Relaxed surfaces of WGe2 (Pnma)

Miller indices refer to the conventional cell with roughly a = 6.4 Å, b = 3.5 Å, c = 8.5 Å. A slab's termination, or an adsorbate's site, needn't be the most stable one. Unless it was free, the lattice is the bulk crystal's, which may come from another functional.

A (102) slab (24 Ge and 12 W atoms), relaxed in RPBE:
36
Lattice="3.5055 0 0 0 15.5739 0 0 0 25.1514" pbc="T T F"
Ge 0.876 11.638 7.652
Ge 2.629 7.061 7.927
Ge 2.629 15.413 7.938
Ge 2.629 3.762 8.216
W 0.876 1.798 8.64
W 2.629 9.834 8.772
W 0.876 5.401 9.317
W 2.629 12.981 9.276
Ge 0.876 8.018 9.657
Ge 0.876 14.875 10.065
Ge 0.876 11.112 10.257
Ge 2.629 1.458 10.561
Ge 0.876 3.338 10.944
Ge 2.629 5.431 11.388
Ge 2.629 9.167 11.512
Ge 2.629 12.371 11.811
W 2.629 15.032 12.189
W 0.876 7.279 12.266
W 2.629 2.91 12.886
W 0.876 10.731 12.962
Ge 0.876 13.392 13.34
Ge 0.876 1.022 13.639
Ge 0.876 4.758 13.763
Ge 2.629 6.851 14.208
Ge 0.876 8.731 14.59
Ge 2.629 14.651 14.895
Ge 2.629 10.888 15.086
Ge 2.629 2.171 15.494
W 2.629 4.788 15.835
W 0.876 12.781 15.875
W 0.876 0.355 16.379
W 2.629 8.391 16.512
Ge 0.876 6.427 16.936
Ge 0.876 3.128 17.225
Ge 0.876 10.35 17.213
Ge 2.629 14.125 17.5

A (102) slab with N added as an adsorbate (48 Ge, 1 N and 24 W atoms), relaxed in RPBE with the first 48 atoms held:
73
Lattice="7.011 0 0 0 15.5739 0 0 0 25.1514" pbc="T T F"
Ge 0.876 11.638 6.402
Ge 4.382 11.638 6.402
Ge 2.629 7.061 6.677
Ge 6.135 7.061 6.677
Ge 2.629 15.413 6.688
Ge 6.135 15.413 6.688
Ge 2.629 3.762 6.966
Ge 6.135 3.762 6.966
W 0.876 1.798 7.39
W 4.382 1.798 7.39
W 2.629 9.834 7.522
W 6.135 9.834 7.522
W 2.629 12.981 8.026
W 6.135 12.981 8.026
W 0.876 5.401 8.067
W 4.382 5.401 8.067
Ge 0.876 8.018 8.407
Ge 4.382 8.018 8.407
Ge 0.876 14.875 8.815
Ge 4.382 14.875 8.815
Ge 0.876 11.112 9.007
Ge 4.382 11.112 9.007
Ge 2.629 1.458 9.311
Ge 6.135 1.458 9.311
Ge 0.876 3.338 9.694
Ge 4.382 3.338 9.694
Ge 2.629 5.431 10.138
Ge 6.135 5.431 10.138
Ge 2.629 9.167 10.262
Ge 6.135 9.167 10.262
Ge 2.629 12.371 10.561
Ge 6.135 12.371 10.561
W 2.629 15.032 10.939
W 6.135 15.032 10.939
W 0.876 7.279 11.016
W 4.382 7.279 11.016
W 2.629 2.91 11.636
W 6.135 2.91 11.636
W 0.876 10.731 11.712
W 4.382 10.731 11.712
Ge 0.876 13.392 12.09
Ge 4.382 13.392 12.09
Ge 0.876 1.022 12.389
Ge 4.382 1.022 12.389
Ge 0.876 4.758 12.513
Ge 4.382 4.758 12.513
Ge 2.629 6.851 12.958
Ge 6.135 6.851 12.958
Ge 0.877 8.724 13.336
Ge 4.382 8.724 13.335
Ge 2.629 14.551 13.659
Ge 6.135 14.693 13.651
Ge 2.629 10.876 13.823
Ge 6.135 10.861 13.818
Ge 2.629 2.239 14.198
Ge 6.135 2.161 14.285
W 2.629 4.839 14.583
W 6.135 4.781 14.58
W 0.851 12.753 14.622
W 4.407 12.753 14.622
W 1.068 0.355 15.237
W 4.19 0.355 15.236
W 2.629 8.382 15.261
W 6.135 8.375 15.26
Ge 0.873 6.42 15.705
Ge 4.385 6.42 15.705
Ge 0.875 10.329 15.937
Ge 4.383 10.329 15.937
Ge 0.869 3.176 15.994
Ge 4.389 3.176 15.994
Ge 6.135 14.15 16.153
N 2.629 15.548 16.395
Ge 2.629 13.459 16.531

A (102) slab (48 Ge and 24 W atoms), relaxed in RPBE with the first 48 atoms held:
72
Lattice="7.011 0 0 0 15.5739 0 0 0 25.1514" pbc="T T F"
Ge 0.876 11.638 6.402
Ge 4.382 11.638 6.402
Ge 2.629 7.061 6.677
Ge 6.135 7.061 6.677
Ge 2.629 15.413 6.688
Ge 6.135 15.413 6.688
Ge 2.629 3.762 6.966
Ge 6.135 3.762 6.966
W 0.876 1.798 7.39
W 4.382 1.798 7.39
W 2.629 9.834 7.522
W 6.135 9.834 7.522
W 2.629 12.981 8.026
W 6.135 12.981 8.026
W 0.876 5.401 8.067
W 4.382 5.401 8.067
Ge 0.876 8.018 8.407
Ge 4.382 8.018 8.407
Ge 0.876 14.875 8.815
Ge 4.382 14.875 8.815
Ge 0.876 11.112 9.007
Ge 4.382 11.112 9.007
Ge 2.629 1.458 9.311
Ge 6.135 1.458 9.311
Ge 0.876 3.338 9.694
Ge 4.382 3.338 9.694
Ge 2.629 5.431 10.138
Ge 6.135 5.431 10.138
Ge 2.629 9.167 10.262
Ge 6.135 9.167 10.262
Ge 2.629 12.371 10.561
Ge 6.135 12.371 10.561
W 2.629 15.032 10.939
W 6.135 15.032 10.939
W 0.876 7.279 11.016
W 4.382 7.279 11.016
W 2.629 2.91 11.636
W 6.135 2.91 11.636
W 0.876 10.731 11.712
W 4.382 10.731 11.712
Ge 0.876 13.392 12.09
Ge 4.382 13.392 12.09
Ge 0.876 1.022 12.389
Ge 4.382 1.022 12.389
Ge 0.876 4.758 12.513
Ge 4.382 4.758 12.513
Ge 2.629 6.851 12.958
Ge 6.135 6.851 12.958
Ge 0.876 8.731 13.341
Ge 4.382 8.731 13.341
Ge 2.629 14.643 13.647
Ge 6.135 14.657 13.644
Ge 2.629 10.886 13.835
Ge 6.135 10.889 13.835
Ge 2.629 2.172 14.242
Ge 6.135 2.17 14.248
W 2.629 4.79 14.583
W 6.135 4.788 14.585
W 0.878 12.78 14.623
W 4.38 12.78 14.623
W 0.886 0.355 15.129
W 4.372 0.355 15.129
W 2.629 8.385 15.261
W 6.135 8.39 15.263
Ge 0.876 6.426 15.683
Ge 4.382 6.426 15.683
Ge 0.879 3.128 15.974
Ge 4.379 3.128 15.974
Ge 0.878 10.347 15.964
Ge 4.38 10.347 15.964
Ge 6.135 14.12 16.234
Ge 2.629 14.129 16.262
